Relaxed structures from a DFT study of an adlayer of Cp on Si-terminated TiSi(210) (axes b < c < a)

They can include metastable forms and reference structures, such as a clean host or a free molecule. Learned potentials proposed many of the starting structures, and made any amorphous part.

A slab (C5H5Si64Ti64), relaxed in rev-vdW-DF2 with the first 72 atoms held:
138
Lattice="13.9654 0 0 -0.3216 13.9617 0 0 0 27.5" pbc="T T F"
Si 6.966 1.031 6
Si 13.211 1.752 6
Si 3.394 4.522 6
Si 9.639 5.242 6
Si -0.178 8.012 6
Si 6.067 8.733 6
Si 10.216 11.503 6
Si 2.496 12.223 6
Ti 4.547 0.161 6.142
Ti 8.825 2.804 6.142
Ti 0.975 3.652 6.142
Ti 5.253 6.295 6.142
Ti 11.369 7.142 6.142
Ti 1.682 9.785 6.142
Ti 7.797 10.633 6.142
Ti 12.075 13.275 6.142
Ti 1.365 0.478 6.636
Ti 5.644 3.121 6.636
Ti 11.759 3.969 6.636
Ti 2.072 6.612 6.636
Ti 8.187 7.459 6.636
Ti 12.466 10.102 6.636
Ti 4.616 10.95 6.636
Ti 8.894 13.593 6.636
Si 10.945 1.531 6.778
Si 3.225 2.251 6.778
Si 7.373 5.021 6.778
Si 13.618 5.742 6.778
Si 3.802 8.511 6.778
Si 10.047 9.232 6.778
Si 0.23 12.002 6.778
Si 6.475 12.723 6.778
Si 1.505 2.589 8.426
Si 7.75 3.309 8.426
Si 11.899 6.079 8.426
Si 4.179 6.8 8.426
Si 8.327 9.57 8.426
Si 0.607 10.29 8.426
Si 4.755 13.06 8.426
Si 11.001 13.781 8.426
Ti 6.936 0.871 8.568
Ti 13.052 1.719 8.568
Ti 3.365 4.362 8.568
Ti 9.48 5.209 8.568
Ti 13.758 7.852 8.568
Ti 5.908 8.7 8.568
Ti 10.186 11.343 8.568
Ti 2.336 12.19 8.568
Ti 3.755 1.188 9.062
Ti 9.87 2.036 9.062
Ti 0.183 4.679 9.062
Ti 6.298 5.526 9.062
Ti 10.577 8.169 9.062
Ti 2.727 9.017 9.062
Ti 7.005 11.66 9.062
Ti 13.12 12.507 9.062
Si 1.336 0.318 9.204
Si 5.484 3.088 9.204
Si 11.73 3.809 9.204
Si 1.913 6.579 9.204
Si 8.158 7.299 9.204
Si 12.306 10.069 9.204
Si 4.586 10.79 9.204
Si 8.735 13.559 9.204
Si 13.582 0.656 10.852
Si 5.862 1.377 10.852
Si 10.01 4.146 10.852
Si 2.29 4.867 10.852
Si 6.438 7.637 10.852
Si 12.683 8.357 10.852
Si 2.866 11.127 10.852
Si 9.112 11.848 10.852
Ti 1.477 2.416 11.035
Ti 7.578 3.274 11.009
Ti 11.877 5.91 11.036
Ti 8.299 9.403 11.034
Ti 0.435 10.261 11.04
Ti 4.728 12.892 11.041
Ti 10.824 13.757 11.042
Ti 4.029 6.746 11.068
Ti 7.974 0.104 11.507
Ti 12.249 2.742 11.511
Ti 4.416 3.599 11.481
Ti 8.711 6.242 11.463
Ti 0.831 7.081 11.506
Ti 5.114 9.722 11.514
Ti 11.226 10.574 11.505
Ti 1.538 13.211 11.508
Si 3.629 1.109 11.62
Si 9.792 1.918 11.626
Si 0.056 4.603 11.625
Si 10.456 8.103 11.619
Si 2.66 8.883 11.626
Si 6.878 11.589 11.628
Si 13.045 12.384 11.628
Si 6.289 5.377 11.768
Ti 10.006 4.022 13.348
Ti 2.168 4.859 13.346
Ti 13.564 0.533 13.357
Ti 5.714 1.351 13.352
Ti 6.402 7.552 13.363
Ti 12.556 8.347 13.354
Ti 2.85 10.999 13.353
Ti 8.982 11.848 13.354
Si 8.157 2.211 13.47
Si 0.368 3.007 13.529
Si 10.768 6.496 13.527
Si 1.041 9.172 13.53
Si 7.197 9.998 13.536
Si 11.433 12.664 13.533
Si 3.619 13.465 13.534
Si 4.633 5.69 13.572
Ti 2.497 1.701 13.749
Ti 10.423 0.823 13.755
Ti 12.916 5.213 13.765
Ti 3.285 7.808 13.778
Ti 9.342 8.698 13.753
Ti 13.672 11.289 13.768
Ti 5.779 12.212 13.771
Si 4.297 3.399 14.094
Si 8.473 6.254 14.053
Si 12.063 2.721 14.186
Si 0.81 6.898 14.184
Si 4.925 9.713 14.193
Si 11.2 10.386 14.181
Si 1.346 13.182 14.185
Si 7.639 13.903 14.18
Ti 6.85 4.243 14.45
H 5.975 2.012 16.423
H 8.622 2.506 16.372
C 6.442 2.994 16.443
C 7.835 3.253 16.424
C 8.027 4.654 16.529
C 5.767 4.245 16.564
H 8.987 5.158 16.602
C 6.747 5.27 16.605
H 4.696 4.391 16.672
H 6.554 6.336 16.703

A slab (C5H5Si64Ti64), relaxed in rev-vdW-DF2 with the first 72 atoms held:
138
Lattice="13.9654 0 0 -0.3216 13.9617 0 0 0 27.5" pbc="T T F"
Si 6.966 1.031 6
Si 13.211 1.752 6
Si 3.394 4.522 6
Si 9.639 5.242 6
Si -0.178 8.012 6
Si 6.067 8.733 6
Si 10.216 11.503 6
Si 2.496 12.223 6
Ti 4.547 0.161 6.142
Ti 8.825 2.804 6.142
Ti 0.975 3.652 6.142
Ti 5.253 6.295 6.142
Ti 11.369 7.142 6.142
Ti 1.682 9.785 6.142
Ti 7.797 10.633 6.142
Ti 12.075 13.275 6.142
Ti 1.365 0.478 6.636
Ti 5.644 3.121 6.636
Ti 11.759 3.969 6.636
Ti 2.072 6.612 6.636
Ti 8.187 7.459 6.636
Ti 12.466 10.102 6.636
Ti 4.616 10.95 6.636
Ti 8.894 13.593 6.636
Si 10.945 1.531 6.778
Si 3.225 2.251 6.778
Si 7.373 5.021 6.778
Si 13.618 5.742 6.778
Si 3.802 8.511 6.778
Si 10.047 9.232 6.778
Si 0.23 12.002 6.778
Si 6.475 12.723 6.778
Si 1.505 2.589 8.426
Si 7.75 3.309 8.426
Si 11.899 6.079 8.426
Si 4.179 6.8 8.426
Si 8.327 9.57 8.426
Si 0.607 10.29 8.426
Si 4.755 13.06 8.426
Si 11.001 13.781 8.426
Ti 6.936 0.871 8.568
Ti 13.052 1.719 8.568
Ti 3.365 4.362 8.568
Ti 9.48 5.209 8.568
Ti 13.758 7.852 8.568
Ti 5.908 8.7 8.568
Ti 10.186 11.343 8.568
Ti 2.336 12.19 8.568
Ti 3.755 1.188 9.062
Ti 9.87 2.036 9.062
Ti 0.183 4.679 9.062
Ti 6.298 5.526 9.062
Ti 10.577 8.169 9.062
Ti 2.727 9.017 9.062
Ti 7.005 11.66 9.062
Ti 13.12 12.507 9.062
Si 1.336 0.318 9.204
Si 5.484 3.088 9.204
Si 11.73 3.809 9.204
Si 1.913 6.579 9.204
Si 8.158 7.299 9.204
Si 12.306 10.069 9.204
Si 4.586 10.79 9.204
Si 8.735 13.559 9.204
Si 13.582 0.656 10.852
Si 5.862 1.377 10.852
Si 10.01 4.146 10.852
Si 2.29 4.867 10.852
Si 6.438 7.637 10.852
Si 12.683 8.357 10.852
Si 2.866 11.127 10.852
Si 9.112 11.848 10.852
Ti 1.477 2.422 11.033
Ti 7.578 3.28 11.04
Ti 11.872 5.911 11.041
Ti 4.002 6.776 11.042
Ti 8.299 9.397 11.035
Ti 0.434 10.255 11.008
Ti 4.733 12.89 11.036
Ti 10.851 13.727 11.068
Ti 7.974 0.101 11.506
Ti 12.258 2.741 11.513
Ti 4.405 3.593 11.505
Ti 8.682 6.23 11.508
Ti 0.831 7.085 11.507
Ti 5.105 9.723 11.511
Ti 11.238 10.581 11.48
Ti 1.567 13.223 11.462
Si 3.634 1.122 11.619
Si 9.803 1.903 11.626
Si 0.056 4.609 11.628
Si 6.223 5.403 11.628
Si 10.451 8.09 11.62
Si 2.648 8.899 11.626
Si 6.878 11.584 11.626
Si 13.11 12.359 11.768
Ti 2.862 11.002 13.348
Ti 8.991 11.84 13.346
Ti 13.544 0.572 13.362
Ti 5.734 1.366 13.354
Ti 9.993 4.018 13.353
Ti 2.16 4.867 13.354
Ti 6.42 7.514 13.357
Ti 12.536 8.331 13.352
Si 8.184 2.191 13.53
Si 0.374 3.018 13.535
Si 4.611 5.684 13.533
Si 10.762 6.483 13.533
Si 1.013 9.193 13.469
Si 7.191 9.988 13.529
Si 3.624 13.477 13.529
Si 11.454 12.671 13.572
Ti 9.32 8.682 13.749
Ti 10.428 0.827 13.778
Ti 2.52 1.719 13.752
Ti 6.85 4.309 13.768
Ti 12.923 5.231 13.772
Ti 3.279 7.804 13.755
Ti 5.772 12.194 13.765
Si 11.121 10.38 14.094
Si 1.328 13.237 14.052
Si 12.068 2.733 14.192
Si 4.378 3.405 14.181
Si 8.49 6.201 14.185
Si 0.818 6.923 14.18
Si 4.92 9.701 14.186
Si 7.632 13.879 14.183
Ti 13.672 11.228 14.447
H 13.042 8.899 16.387
H 1.653 9.7 16.365
C 13.393 9.929 16.422
C 0.783 10.348 16.418
C 0.808 11.761 16.542
C 12.579 11.092 16.555
C 13.432 12.224 16.611
H 1.702 12.371 16.635
H 11.499 11.11 16.673
H 13.117 13.259 16.713

A slab (C10H10Si64Ti64), relaxed in rev-vdW-DF2 with the first 72 atoms held:
148
Lattice="13.9654 0 0 -0.3216 13.9617 0 0 0 27.5" pbc="T T F"
Si 6.966 1.031 6
Si 13.211 1.752 6
Si 3.394 4.522 6
Si 9.639 5.242 6
Si -0.178 8.012 6
Si 6.067 8.733 6
Si 10.216 11.503 6
Si 2.496 12.223 6
Ti 4.547 0.161 6.142
Ti 8.825 2.804 6.142
Ti 0.975 3.652 6.142
Ti 5.253 6.295 6.142
Ti 11.369 7.142 6.142
Ti 1.682 9.785 6.142
Ti 7.797 10.633 6.142
Ti 12.075 13.275 6.142
Ti 1.365 0.478 6.636
Ti 5.644 3.121 6.636
Ti 11.759 3.969 6.636
Ti 2.072 6.612 6.636
Ti 8.187 7.459 6.636
Ti 12.466 10.102 6.636
Ti 4.616 10.95 6.636
Ti 8.894 13.593 6.636
Si 10.945 1.531 6.778
Si 3.225 2.251 6.778
Si 7.373 5.021 6.778
Si 13.618 5.742 6.778
Si 3.802 8.511 6.778
Si 10.047 9.232 6.778
Si 0.23 12.002 6.778
Si 6.475 12.723 6.778
Si 1.505 2.589 8.426
Si 7.75 3.309 8.426
Si 11.899 6.079 8.426
Si 4.179 6.8 8.426
Si 8.327 9.57 8.426
Si 0.607 10.29 8.426
Si 4.755 13.06 8.426
Si 11.001 13.781 8.426
Ti 6.936 0.871 8.568
Ti 13.052 1.719 8.568
Ti 3.365 4.362 8.568
Ti 9.48 5.209 8.568
Ti 13.758 7.852 8.568
Ti 5.908 8.7 8.568
Ti 10.186 11.343 8.568
Ti 2.336 12.19 8.568
Ti 3.755 1.188 9.062
Ti 9.87 2.036 9.062
Ti 0.183 4.679 9.062
Ti 6.298 5.526 9.062
Ti 10.577 8.169 9.062
Ti 2.727 9.017 9.062
Ti 7.005 11.66 9.062
Ti 13.12 12.507 9.062
Si 1.336 0.318 9.204
Si 5.484 3.088 9.204
Si 11.73 3.809 9.204
Si 1.913 6.579 9.204
Si 8.158 7.299 9.204
Si 12.306 10.069 9.204
Si 4.586 10.79 9.204
Si 8.735 13.559 9.204
Si 13.582 0.656 10.852
Si 5.862 1.377 10.852
Si 10.01 4.146 10.852
Si 2.29 4.867 10.852
Si 6.438 7.637 10.852
Si 12.683 8.357 10.852
Si 2.866 11.127 10.852
Si 9.112 11.848 10.852
Ti 1.473 2.424 11.028
Ti 7.579 3.273 11.009
Ti 11.873 5.915 11.037
Ti 8.295 9.405 11.028
Ti 0.435 10.254 11.009
Ti 4.73 12.896 11.036
Ti 4.026 6.751 11.07
Ti 10.848 13.731 11.07
Ti 7.973 0.107 11.506
Ti 12.252 2.743 11.517
Ti 4.419 3.606 11.479
Ti 8.71 6.242 11.461
Ti 0.83 7.088 11.506
Ti 5.109 9.724 11.517
Ti 11.241 10.586 11.479
Ti 1.567 13.223 11.461
Si 3.632 1.123 11.611
Si 9.8 1.909 11.625
Si 0.053 4.611 11.625
Si 10.454 8.103 11.611
Si 2.656 8.89 11.625
Si 6.875 11.592 11.625
Si 6.29 5.379 11.77
Si 13.112 12.36 11.77
Ti 10.001 4.021 13.346
Ti 2.165 4.875 13.345
Ti 2.858 11.002 13.346
Ti 8.987 11.857 13.345
Ti 13.54 0.577 13.365
Ti 5.712 1.357 13.352
Ti 6.396 7.559 13.365
Ti 12.533 8.338 13.352
Si 8.155 2.212 13.469
Si 0.365 3.029 13.535
Si 10.758 6.494 13.534
Si 1.012 9.193 13.47
Si 7.187 10.01 13.535
Si 3.614 13.475 13.533
Si 4.629 5.693 13.575
Si 11.451 12.673 13.575
Ti 2.485 1.7 13.731
Ti 9.307 8.681 13.73
Ti 10.421 0.828 13.765
Ti 12.914 5.235 13.765
Ti 3.277 7.809 13.765
Ti 5.771 12.216 13.765
Si 4.285 3.401 14.09
Si 8.46 6.245 14.051
Si 11.106 10.382 14.091
Si 1.317 13.224 14.051
Si 12.06 2.735 14.196
Si 0.81 6.927 14.181
Si 4.916 9.716 14.196
Si 7.633 13.908 14.181
Ti 6.838 4.239 14.449
Ti 13.66 11.219 14.451
H 6.084 1.953 16.398
H 8.699 2.604 16.368
C 6.492 2.962 16.431
C 7.868 3.302 16.423
H 12.785 8.987 16.421
H 1.466 9.485 16.371
C 13.251 9.97 16.444
C 0.678 10.232 16.427
C 7.976 4.711 16.539
C 0.868 11.633 16.531
C 5.745 4.17 16.558
C 6.662 5.251 16.61
H 8.903 5.271 16.621
C 12.575 11.22 16.564
H 1.827 12.138 16.601
C 13.553 12.247 16.606
H 4.667 4.251 16.667
H 6.406 6.303 16.707
H 11.503 11.364 16.669
H 13.358 13.312 16.701

A slab (C10H10Si64Ti64), relaxed in rev-vdW-DF2 with the first 72 atoms held:
148
Lattice="13.9654 0 0 -0.3216 13.9617 0 0 0 27.5" pbc="T T F"
Si 6.966 1.031 6
Si 13.211 1.752 6
Si 3.394 4.522 6
Si 9.639 5.242 6
Si -0.178 8.012 6
Si 6.067 8.733 6
Si 10.216 11.503 6
Si 2.496 12.223 6
Ti 4.547 0.161 6.142
Ti 8.825 2.804 6.142
Ti 0.975 3.652 6.142
Ti 5.253 6.295 6.142
Ti 11.369 7.142 6.142
Ti 1.682 9.785 6.142
Ti 7.797 10.633 6.142
Ti 12.075 13.275 6.142
Ti 1.365 0.478 6.636
Ti 5.644 3.121 6.636
Ti 11.759 3.969 6.636
Ti 2.072 6.612 6.636
Ti 8.187 7.459 6.636
Ti 12.466 10.102 6.636
Ti 4.616 10.95 6.636
Ti 8.894 13.593 6.636
Si 10.945 1.531 6.778
Si 3.225 2.251 6.778
Si 7.373 5.021 6.778
Si 13.618 5.742 6.778
Si 3.802 8.511 6.778
Si 10.047 9.232 6.778
Si 0.23 12.002 6.778
Si 6.475 12.723 6.778
Si 1.505 2.589 8.426
Si 7.75 3.309 8.426
Si 11.899 6.079 8.426
Si 4.179 6.8 8.426
Si 8.327 9.57 8.426
Si 0.607 10.29 8.426
Si 4.755 13.06 8.426
Si 11.001 13.781 8.426
Ti 6.936 0.871 8.568
Ti 13.052 1.719 8.568
Ti 3.365 4.362 8.568
Ti 9.48 5.209 8.568
Ti 13.758 7.852 8.568
Ti 5.908 8.7 8.568
Ti 10.186 11.343 8.568
Ti 2.336 12.19 8.568
Ti 3.755 1.188 9.062
Ti 9.87 2.036 9.062
Ti 0.183 4.679 9.062
Ti 6.298 5.526 9.062
Ti 10.577 8.169 9.062
Ti 2.727 9.017 9.062
Ti 7.005 11.66 9.062
Ti 13.12 12.507 9.062
Si 1.336 0.318 9.204
Si 5.484 3.088 9.204
Si 11.73 3.809 9.204
Si 1.913 6.579 9.204
Si 8.158 7.299 9.204
Si 12.306 10.069 9.204
Si 4.586 10.79 9.204
Si 8.735 13.559 9.204
Si 13.582 0.656 10.852
Si 5.862 1.377 10.852
Si 10.01 4.146 10.852
Si 2.29 4.867 10.852
Si 6.438 7.637 10.852
Si 12.683 8.357 10.852
Si 2.866 11.127 10.852
Si 9.112 11.848 10.852
Ti 7.583 3.277 11.041
Ti 11.865 5.91 11.011
Ti 4.009 6.773 11.036
Ti 8.303 9.394 11.038
Ti 0.438 10.258 11.004
Ti 4.732 12.891 11.034
Ti 1.451 2.445 11.059
Ti 10.853 13.723 11.062
Ti 7.974 0.099 11.507
Ti 12.268 2.753 11.483
Ti 4.405 3.597 11.51
Ti 8.688 6.228 11.507
Ti 0.842 7.112 11.465
Ti 5.11 9.723 11.508
Ti 11.239 10.573 11.485
Ti 1.57 13.223 11.458
Si 3.626 1.131 11.616
Si 9.802 1.9 11.618
Si 6.23 5.4 11.628
Si 10.457 8.086 11.62
Si 2.659 8.902 11.618
Si 6.88 11.583 11.625
Si 0.031 4.673 11.766
Si 13.113 12.354 11.765
Ti 2.867 11.005 13.347
Ti 8.994 11.835 13.348
Ti 13.554 0.576 13.35
Ti 5.733 1.364 13.353
Ti 9.982 3.998 13.352
Ti 2.2 4.846 13.363
Ti 6.435 7.513 13.356
Ti 12.538 8.343 13.353
Si 8.181 2.182 13.535
Si 4.631 5.683 13.539
Si 10.784 6.455 13.474
Si 1.022 9.191 13.465
Si 7.192 9.987 13.533
Si 3.626 13.479 13.527
Si 0.381 3.035 13.574
Si 11.464 12.661 13.57
Ti 3.276 7.796 13.742
Ti 9.319 8.674 13.738
Ti 10.41 0.794 13.755
Ti 2.524 1.719 13.76
Ti 6.871 4.309 13.768
Ti 5.768 12.187 13.762
Si 1.333 13.232 14.044
Si 12.062 2.643 14.099
Si 0.857 6.9 14.061
Si 11.117 10.373 14.098
Si 4.39 3.405 14.19
Si 8.518 6.203 14.182
Si 4.92 9.693 14.183
Si 7.624 13.869 14.186
Ti 13.673 11.22 14.449
Ti 12.851 5.213 14.459
H 10.553 4.466 16.397
C 11.568 4.857 16.436
C 11.932 6.228 16.442
H 11.24 7.066 16.392
H 1.32 9.35 16.375
C 0.607 10.168 16.435
H 12.591 9.127 16.48
C 13.162 10.051 16.474
C 0.939 11.544 16.51
C 12.763 4.09 16.559
C -0.105 4.987 16.622
C 13.343 6.308 16.565
C 12.614 11.364 16.575
H 1.946 11.951 16.556
C -0.275 12.285 16.592
H 12.825 3.01 16.663
H 0.943 4.714 16.717
H -0.04 7.219 16.663
H 11.562 11.615 16.674
H 13.605 13.365 16.677

A slab (C10H10Si64Ti64), relaxed in rev-vdW-DF2 with the first 72 atoms held:
148
Lattice="13.9654 0 0 -0.3216 13.9617 0 0 0 27.5" pbc="T T F"
Si 6.966 1.031 6
Si 13.211 1.752 6
Si 3.394 4.522 6
Si 9.639 5.242 6
Si -0.178 8.012 6
Si 6.067 8.733 6
Si 10.216 11.503 6
Si 2.496 12.223 6
Ti 4.547 0.161 6.142
Ti 8.825 2.804 6.142
Ti 0.975 3.652 6.142
Ti 5.253 6.295 6.142
Ti 11.369 7.142 6.142
Ti 1.682 9.785 6.142
Ti 7.797 10.633 6.142
Ti 12.075 13.275 6.142
Ti 1.365 0.478 6.636
Ti 5.644 3.121 6.636
Ti 11.759 3.969 6.636
Ti 2.072 6.612 6.636
Ti 8.187 7.459 6.636
Ti 12.466 10.102 6.636
Ti 4.616 10.95 6.636
Ti 8.894 13.593 6.636
Si 10.945 1.531 6.778
Si 3.225 2.251 6.778
Si 7.373 5.021 6.778
Si 13.618 5.742 6.778
Si 3.802 8.511 6.778
Si 10.047 9.232 6.778
Si 0.23 12.002 6.778
Si 6.475 12.723 6.778
Si 1.505 2.589 8.426
Si 7.75 3.309 8.426
Si 11.899 6.079 8.426
Si 4.179 6.8 8.426
Si 8.327 9.57 8.426
Si 0.607 10.29 8.426
Si 4.755 13.06 8.426
Si 11.001 13.781 8.426
Ti 6.936 0.871 8.568
Ti 13.052 1.719 8.568
Ti 3.365 4.362 8.568
Ti 9.48 5.209 8.568
Ti 13.758 7.852 8.568
Ti 5.908 8.7 8.568
Ti 10.186 11.343 8.568
Ti 2.336 12.19 8.568
Ti 3.755 1.188 9.062
Ti 9.87 2.036 9.062
Ti 0.183 4.679 9.062
Ti 6.298 5.526 9.062
Ti 10.577 8.169 9.062
Ti 2.727 9.017 9.062
Ti 7.005 11.66 9.062
Ti 13.12 12.507 9.062
Si 1.336 0.318 9.204
Si 5.484 3.088 9.204
Si 11.73 3.809 9.204
Si 1.913 6.579 9.204
Si 8.158 7.299 9.204
Si 12.306 10.069 9.204
Si 4.586 10.79 9.204
Si 8.735 13.559 9.204
Si 13.582 0.656 10.852
Si 5.862 1.377 10.852
Si 10.01 4.146 10.852
Si 2.29 4.867 10.852
Si 6.438 7.637 10.852
Si 12.683 8.357 10.852
Si 2.866 11.127 10.852
Si 9.112 11.848 10.852
Ti 1.473 2.424 11.028
Ti 7.579 3.273 11.009
Ti 11.873 5.915 11.036
Ti 8.295 9.405 11.028
Ti 0.435 10.254 11.009
Ti 4.73 12.896 11.037
Ti 4.027 6.75 11.07
Ti 10.848 13.731 11.07
Ti 7.973 0.107 11.506
Ti 12.252 2.743 11.517
Ti 4.419 3.605 11.479
Ti 8.71 6.243 11.461
Ti 0.83 7.088 11.506
Ti 5.109 9.724 11.517
Ti 11.241 10.586 11.479
Ti 1.567 13.223 11.461
Si 3.632 1.122 11.611
Si 9.8 1.909 11.625
Si 0.053 4.611 11.625
Si 10.454 8.103 11.611
Si 2.656 8.89 11.625
Si 6.874 11.592 11.625
Si 6.29 5.379 11.771
Si 13.111 12.36 11.77
Ti 10.001 4.022 13.347
Ti 2.165 4.876 13.345
Ti 2.858 11.002 13.346
Ti 8.987 11.856 13.345
Ti 13.539 0.578 13.365
Ti 5.711 1.358 13.352
Ti 6.397 7.558 13.365
Ti 12.534 8.338 13.352
Si 8.155 2.212 13.47
Si 0.365 3.029 13.535
Si 10.758 6.494 13.533
Si 1.012 9.193 13.469
Si 7.187 10.009 13.535
Si 3.614 13.475 13.534
Si 4.63 5.692 13.575
Si 11.451 12.674 13.575
Ti 2.484 1.7 13.73
Ti 9.307 8.68 13.731
Ti 10.421 0.829 13.765
Ti 12.915 5.235 13.765
Ti 3.278 7.809 13.765
Ti 5.771 12.216 13.765
Si 4.284 3.401 14.091
Si 8.461 6.243 14.051
Si 11.106 10.382 14.09
Si 1.317 13.225 14.052
Si 12.059 2.735 14.197
Si 0.811 6.927 14.181
Si 4.916 9.716 14.196
Si 7.632 13.908 14.18
Ti 13.66 11.22 14.45
Ti 6.838 4.237 14.453
H 5.864 2.056 16.44
H 8.529 2.423 16.374
C 7.78 3.208 16.43
H 12.839 8.962 16.409
H 1.507 9.531 16.369
C 13.279 9.957 16.438
C 0.699 10.255 16.425
C 6.377 3.015 16.456
C 8.039 4.598 16.525
C 0.851 11.66 16.536
C 5.762 4.297 16.57
H 9.023 5.056 16.584
C 6.789 5.275 16.604
C 12.569 11.188 16.561
H 1.796 12.191 16.611
C 13.52 12.24 16.609
H 4.698 4.494 16.671
H 6.647 6.348 16.697
H 11.494 11.303 16.668
H 13.296 13.3 16.705

A slab (C10H10Si64Ti64), relaxed in rev-vdW-DF2 with the first 72 atoms held:
148
Lattice="13.9654 0 0 -0.3216 13.9617 0 0 0 27.5" pbc="T T F"
Si 6.966 1.031 6
Si 13.211 1.752 6
Si 3.394 4.522 6
Si 9.639 5.242 6
Si -0.178 8.012 6
Si 6.067 8.733 6
Si 10.216 11.503 6
Si 2.496 12.223 6
Ti 4.547 0.161 6.142
Ti 8.825 2.804 6.142
Ti 0.975 3.652 6.142
Ti 5.253 6.295 6.142
Ti 11.369 7.142 6.142
Ti 1.682 9.785 6.142
Ti 7.797 10.633 6.142
Ti 12.075 13.275 6.142
Ti 1.365 0.478 6.636
Ti 5.644 3.121 6.636
Ti 11.759 3.969 6.636
Ti 2.072 6.612 6.636
Ti 8.187 7.459 6.636
Ti 12.466 10.102 6.636
Ti 4.616 10.95 6.636
Ti 8.894 13.593 6.636
Si 10.945 1.531 6.778
Si 3.225 2.251 6.778
Si 7.373 5.021 6.778
Si 13.618 5.742 6.778
Si 3.802 8.511 6.778
Si 10.047 9.232 6.778
Si 0.23 12.002 6.778
Si 6.475 12.723 6.778
Si 1.505 2.589 8.426
Si 7.75 3.309 8.426
Si 11.899 6.079 8.426
Si 4.179 6.8 8.426
Si 8.327 9.57 8.426
Si 0.607 10.29 8.426
Si 4.755 13.06 8.426
Si 11.001 13.781 8.426
Ti 6.936 0.871 8.568
Ti 13.052 1.719 8.568
Ti 3.365 4.362 8.568
Ti 9.48 5.209 8.568
Ti 13.758 7.852 8.568
Ti 5.908 8.7 8.568
Ti 10.186 11.343 8.568
Ti 2.336 12.19 8.568
Ti 3.755 1.188 9.062
Ti 9.87 2.036 9.062
Ti 0.183 4.679 9.062
Ti 6.298 5.526 9.062
Ti 10.577 8.169 9.062
Ti 2.727 9.017 9.062
Ti 7.005 11.66 9.062
Ti 13.12 12.507 9.062
Si 1.336 0.318 9.204
Si 5.484 3.088 9.204
Si 11.73 3.809 9.204
Si 1.913 6.579 9.204
Si 8.158 7.299 9.204
Si 12.306 10.069 9.204
Si 4.586 10.79 9.204
Si 8.735 13.559 9.204
Si 13.582 0.656 10.852
Si 5.862 1.377 10.852
Si 10.01 4.146 10.852
Si 2.29 4.867 10.852
Si 6.438 7.637 10.852
Si 12.683 8.357 10.852
Si 2.866 11.127 10.852
Si 9.112 11.848 10.852
Ti 1.47 2.418 11.006
Ti 7.586 3.274 11.033
Ti 11.873 5.91 11.042
Ti 4.007 6.774 11.037
Ti 8.296 9.399 11.034
Ti 0.437 10.248 11.013
Ti 4.707 12.912 11.062
Ti 10.862 13.72 11.075
Ti 1.593 13.254 11.424
Ti 7.975 0.102 11.513
Ti 12.259 2.739 11.507
Ti 4.416 3.622 11.457
Ti 8.687 6.231 11.505
Ti 0.833 7.079 11.506
Ti 5.108 9.72 11.507
Ti 11.241 10.582 11.482
Si 9.811 1.895 11.627
Si 0.06 4.607 11.616
Si 6.236 5.404 11.618
Si 10.451 8.093 11.619
Si 2.652 8.891 11.622
Si 6.869 11.592 11.624
Si 3.613 1.186 11.76
Si 13.126 12.354 11.781
Ti 2.164 4.859 13.342
Ti 2.862 10.998 13.344
Ti 8.99 11.837 13.343
Ti 13.537 0.55 13.375
Ti 5.78 1.327 13.36
Si 0.378 2.994 13.439
Ti 10.006 4.013 13.351
Ti 6.425 7.513 13.355
Ti 12.536 8.326 13.358
Si 8.206 2.181 13.537
Si 4.622 5.678 13.529
Si 10.76 6.481 13.537
Si 1.026 9.17 13.466
Si 7.187 9.99 13.529
Si 11.462 12.65 13.602
Si 3.604 13.484 13.563
Ti 6.852 4.294 13.747
Ti 3.28 7.789 13.748
Ti 9.304 8.667 13.743
Ti 10.45 0.82 13.782
Ti 12.918 5.217 13.75
Ti 5.763 12.194 13.771
Si 1.277 13.033 13.941
Si 4.44 3.375 14.038
Si 11.095 10.367 14.1
Si 12.09 2.735 14.184
Si 8.488 6.189 14.183
Si 0.82 6.892 14.169
Si 4.921 9.692 14.183
Si 7.643 13.87 14.196
Ti 2.455 1.724 14.355
Ti 13.622 11.084 14.552
H 0.108 1.102 16.248
C 1.139 1.449 16.299
C 1.54 2.811 16.319
H 0.88 3.673 16.267
H 1.139 8.977 16.348
H 12.419 8.912 16.441
C 2.312 0.651 16.452
C 3.429 1.52 16.541
C 2.947 2.855 16.474
C 0.486 9.838 16.456
C 13.037 9.806 16.492
H 3.542 3.756 16.592
C 0.904 11.18 16.605
H 1.942 11.504 16.642
H 2.032 13.536 16.562
H 4.466 1.219 16.66
C 12.573 11.141 16.675
C -0.259 11.991 16.741
H 11.539 11.454 16.789
H -0.285 13.06 16.915
